Relaxed structures from a DFT study of Ga2O3 (C2/m); β-gallia-type structure, axes b < c < a, β = 104°, in shear on (100) along [001]

They can include metastable forms, forms that only their symmetry keeps from distorting, and reference structures, such as a clean host or a free molecule. Many lattices were held, and may come from another functional.

The crystal (Ga2O3), relaxed in r2SCAN with its shear strain held at 1.4% and its other strains free:
{"group": "C2/m", "cell": {"a": 12.246, "b": 3.044, "c": 5.81, "beta": 103.0}, "sites": [["Ga", "4i", 0.0902, 0, 0.7969], ["Ga", "4i", 0.159, 0.5, 0.315], ["O", "4i", 0.0036, 0.5, 0.7446], ["O", "4i", 0.1647, 0, 0.1091], ["O", "4i", 0.1733, 0, 0.5635]]}

The crystal (Ga2O3), relaxed in r2SCAN with its shear strain held at 3.5% and its other strains free:
{"group": "C2/m", "cell": {"a": 12.219, "b": 3.043, "c": 5.795, "beta": 101.79}, "sites": [["Ga", "4i", 0.0893, 0, 0.7994], ["Ga", "4i", 0.1596, 0.5, 0.316], ["O", "4i", 0.0031, 0.5, 0.7455], ["O", "4i", 0.1649, 0, 0.1085], ["O", "4i", 0.1733, 0, 0.564]]}

The crystal (Ga2O3), relaxed in r2SCAN with its shear strain held at 7% and its other strains free:
{"group": "C2/m", "cell": {"a": 12.193, "b": 3.041, "c": 5.766, "beta": 99.75}, "sites": [["Ga", "4i", 0.0879, 0, 0.804], ["Ga", "4i", 0.1605, 0.5, 0.3178], ["O", "4i", 0.0024, 0.5, 0.747], ["O", "4i", 0.165, 0, 0.1079], ["O", "4i", 0.1735, 0, 0.5652]]}

The crystal (Ga2O3), relaxed in r2SCAN with its shear strain held at 10.5% and its other strains free:
{"group": "C2/m", "cell": {"a": 12.193, "b": 3.037, "c": 5.731, "beta": 97.68}, "sites": [["Ga", "4i", 0.0866, 0, 0.3079], ["Ga", "4i", 0.1609, 0.5, 0.819], ["O", "4i", 0.0019, 0.5, 0.2484], ["O", "4i", 0.165, 0, 0.6069], ["O", "4i", 0.1736, 0, 0.0655]]}

The crystal (Ga2O3), relaxed in r2SCAN with its shear strain held at 14% and its other strains free:
{"group": "C2/m", "cell": {"a": 12.247, "b": 3.032, "c": 5.684, "beta": 95.57}, "sites": [["Ga", "4i", 0.0848, 0, 0.311], ["Ga", "4i", 0.1611, 0.5, 0.8196], ["O", "4i", 0.0013, 0.5, 0.2496], ["O", "4i", 0.1646, 0, 0.6048], ["O", "4i", 0.1737, 0, 0.0653]]}

The crystal (Ga2O3), relaxed in r2SCAN with its shear strain held at 17.5% and its other strains free:
{"group": "C2/m", "cell": {"a": 12.339, "b": 3.026, "c": 5.631, "beta": 93.46}, "sites": [["Ga", "4i", 0.0831, 0, 0.3126], ["Ga", "4i", 0.1615, 0.5, 0.8186], ["O", "4i", 0.0006, 0.5, 0.2505], ["O", "4i", 0.1642, 0, 0.6011], ["O", "4i", 0.1739, 0, 0.0639]]}

The crystal (Ga2O3), relaxed in r2SCAN with its shear strain held at 21% and its other strains free:
{"group": "C2/m", "cell": {"a": 12.524, "b": 3.014, "c": 5.569, "beta": 91.36}, "sites": [["Ga", "4i", 0.0814, 0, 0.8121], ["Ga", "4i", 0.1615, 0.5, 0.3158], ["O", "4i", 0.0002, 0.5, 0.7514], ["O", "4i", 0.1636, 0, 0.0954], ["O", "4i", 0.1735, 0, 0.5596]]}

The crystal (Ga2O3), relaxed in r2SCAN with its shear strain held at 22.32% and its other strains free:
{"group": "C2/m", "cell": {"a": 12.649, "b": 3.006, "c": 5.547, "beta": 90.58}, "sites": [["Ga", "4i", 0.0808, 0, 0.3093], ["Ga", "4i", 0.1597, 0.5, 0.8128], ["O", "4i", 0, 0.5, 0.7485], ["O", "4i", 0.1629, 0, 0.5903], ["O", "4i", 0.1721, 0, 0.0535]]}

The crystal (Ga2O3), relaxed in r2SCAN with its shear strain held at 21.88% and its other strains free:
{"group": "C2/m", "cell": {"a": 12.597, "b": 3.009, "c": 5.552, "beta": 90.84}, "sites": [["Ga", "4i", 0.0809, 0, 0.8105], ["Ga", "4i", 0.1606, 0.5, 0.3142], ["O", "4i", 0.0001, 0.5, 0.2486], ["O", "4i", 0.1632, 0, 0.0923], ["O", "4i", 0.1727, 0, 0.5562]]}

The crystal (Ga2O3), relaxed in PBEsol with its shear strain held at 1.4% and its other strains free:
{"group": "C2/m", "cell": {"a": 12.265, "b": 3.051, "c": 5.808, "beta": 102.91}, "sites": [["Ga", "4i", 0.09, 0, 0.7973], ["Ga", "4i", 0.1592, 0.5, 0.3151], ["O", "4i", 0.0034, 0.5, 0.7448], ["O", "4i", 0.1656, 0, 0.1093], ["O", "4i", 0.1732, 0, 0.563]]}

The crystal (Ga2O3), relaxed in PBEsol with its shear strain held at 3.5% and its other strains free:
{"group": "C2/m", "cell": {"a": 12.238, "b": 3.05, "c": 5.793, "beta": 101.71}, "sites": [["Ga", "4i", 0.0891, 0, 0.8001], ["Ga", "4i", 0.1597, 0.5, 0.3162], ["O", "4i", 0.003, 0.5, 0.7457], ["O", "4i", 0.1657, 0, 0.1089], ["O", "4i", 0.1733, 0, 0.5637]]}

The crystal (Ga2O3), relaxed in PBEsol with its shear strain held at 7% and its other strains free:
{"group": "C2/m", "cell": {"a": 12.209, "b": 3.048, "c": 5.765, "beta": 99.67}, "sites": [["Ga", "4i", 0.0877, 0, 0.8046], ["Ga", "4i", 0.1605, 0.5, 0.3178], ["O", "4i", 0.0023, 0.5, 0.7472], ["O", "4i", 0.1658, 0, 0.1082], ["O", "4i", 0.1734, 0, 0.5647]]}

The crystal (Ga2O3), relaxed in PBEsol with its shear strain held at 10.5% and its other strains free:
{"group": "C2/m", "cell": {"a": 12.217, "b": 3.045, "c": 5.727, "beta": 97.59}, "sites": [["Ga", "4i", 0.0861, 0, 0.3085], ["Ga", "4i", 0.161, 0.5, 0.8189], ["O", "4i", 0.0017, 0.5, 0.2485], ["O", "4i", 0.1656, 0, 0.6068], ["O", "4i", 0.1736, 0, 0.0654]]}

The crystal (Ga2O3), relaxed in PBEsol with its shear strain held at 14% and its other strains free:
{"group": "C2/m", "cell": {"a": 12.263, "b": 3.04, "c": 5.681, "beta": 95.49}, "sites": [["Ga", "4i", 0.0843, 0, 0.8113], ["Ga", "4i", 0.1615, 0.5, 0.319], ["O", "4i", 0.0009, 0.5, 0.7493], ["O", "4i", 0.1652, 0, 0.1044], ["O", "4i", 0.1739, 0, 0.5653]]}

The crystal (Ga2O3), relaxed in PBEsol with its shear strain held at 17.5% and its other strains free:
{"group": "C2/m", "cell": {"a": 12.358, "b": 3.034, "c": 5.624, "beta": 93.37}, "sites": [["Ga", "4i", 0.0823, 0, 0.313], ["Ga", "4i", 0.1621, 0.5, 0.8181], ["O", "4i", 0.0001, 0.5, 0.2502], ["O", "4i", 0.1648, 0, 0.6008], ["O", "4i", 0.1741, 0, 0.0642]]}

The crystal (Ga2O3), relaxed in PBEsol with its shear strain held at 21% and its other strains free:
{"group": "C2/m", "cell": {"a": 12.523, "b": 3.024, "c": 5.563, "beta": 91.27}, "sites": [["Ga", "4i", 0.0805, 0, 0.3129], ["Ga", "4i", 0.1625, 0.5, 0.8155], ["O", "4i", 0.0005, 0.5, 0.7491], ["O", "4i", 0.1642, 0, 0.5952], ["O", "4i", 0.174, 0, 0.0608]]}

The crystal (Ga2O3), relaxed in PBEsol with its shear strain held at 22.75% and its other strains free:
{"group": "C2/m", "cell": {"a": 12.661, "b": 3.015, "c": 5.535, "beta": 90.25}, "sites": [["Ga", "4i", 0.0801, 0, 0.8107], ["Ga", "4i", 0.1603, 0.5, 0.3129], ["O", "4i", 0.0005, 0.5, 0.2486], ["O", "4i", 0.1635, 0, 0.09], ["O", "4i", 0.1726, 0, 0.5543]]}

The crystal (Ga2O3), relaxed in RPBE with its shear strain held at 1.4% and its other strains free:
{"group": "C2/m", "cell": {"a": 12.576, "b": 3.111, "c": 5.924, "beta": 102.88}, "sites": [["Ga", "4i", 0.0891, 0, 0.7965], ["Ga", "4i", 0.1587, 0.5, 0.3149], ["O", "4i", 0.004, 0.5, 0.7437], ["O", "4i", 0.1627, 0, 0.1091], ["O", "4i", 0.174, 0, 0.5657]]}

The crystal (Ga2O3), relaxed in RPBE with its shear strain held at 3.5% and its other strains free:
{"group": "C2/m", "cell": {"a": 12.546, "b": 3.109, "c": 5.909, "beta": 101.68}, "sites": [["Ga", "4i", 0.0884, 0, 0.2992], ["Ga", "4i", 0.1592, 0.5, 0.8158], ["O", "4i", 0.0037, 0.5, 0.2447], ["O", "4i", 0.1629, 0, 0.6087], ["O", "4i", 0.174, 0, 0.0662]]}

The crystal (Ga2O3), relaxed in RPBE with its shear strain held at 7% and its other strains free:
{"group": "C2/m", "cell": {"a": 12.521, "b": 3.106, "c": 5.88, "beta": 99.63}, "sites": [["Ga", "4i", 0.0871, 0, 0.8034], ["Ga", "4i", 0.1598, 0.5, 0.3172], ["O", "4i", 0.0032, 0.5, 0.7464], ["O", "4i", 0.1631, 0, 0.1079], ["O", "4i", 0.1741, 0, 0.5667]]}

The crystal (Ga2O3), relaxed in RPBE with its shear strain held at 10.5% and its other strains free:
{"group": "C2/m", "cell": {"a": 12.536, "b": 3.102, "c": 5.841, "beta": 97.55}, "sites": [["Ga", "4i", 0.0858, 0, 0.807], ["Ga", "4i", 0.1602, 0.5, 0.3183], ["O", "4i", 0.0027, 0.5, 0.7479], ["O", "4i", 0.1632, 0, 0.1067], ["O", "4i", 0.1741, 0, 0.5668]]}

The crystal (Ga2O3), relaxed in RPBE with its shear strain held at 14% and its other strains free:
{"group": "C2/m", "cell": {"a": 12.603, "b": 3.096, "c": 5.793, "beta": 95.44}, "sites": [["Ga", "4i", 0.0843, 0, 0.8098], ["Ga", "4i", 0.1605, 0.5, 0.3188], ["O", "4i", 0.0023, 0.5, 0.7493], ["O", "4i", 0.163, 0, 0.1047], ["O", "4i", 0.1741, 0, 0.5661]]}

The crystal (Ga2O3), relaxed in RPBE with its shear strain held at 17.5% and its other strains free:
{"group": "C2/m", "cell": {"a": 12.745, "b": 3.084, "c": 5.737, "beta": 93.32}, "sites": [["Ga", "4i", 0.0828, 0, 0.8114], ["Ga", "4i", 0.1604, 0.5, 0.3184], ["O", "4i", 0.0021, 0.5, 0.7506], ["O", "4i", 0.1627, 0, 0.1015], ["O", "4i", 0.1739, 0, 0.5638]]}

The crystal (Ga2O3), relaxed in RPBE with its shear strain held at 18.37% and its other strains free:
{"group": "C2/m", "cell": {"a": 12.819, "b": 3.08, "c": 5.723, "beta": 92.79}, "sites": [["Ga", "4i", 0.0825, 0, 0.3109], ["Ga", "4i", 0.1596, 0.5, 0.8178], ["O", "4i", 0.0022, 0.5, 0.2509], ["O", "4i", 0.1623, 0, 0.5998], ["O", "4i", 0.1733, 0, 0.0615]]}

The crystal (Ga2O3), relaxed in RPBE with its shear strain held at 18.81% and its other strains free:
{"group": "C2/m", "cell": {"a": 12.859, "b": 3.076, "c": 5.716, "beta": 92.52}, "sites": [["Ga", "4i", 0.0825, 0, 0.3107], ["Ga", "4i", 0.1587, 0.5, 0.8176], ["O", "4i", 0.0023, 0.5, 0.2512], ["O", "4i", 0.1622, 0, 0.5988], ["O", "4i", 0.1728, 0, 0.0599]]}
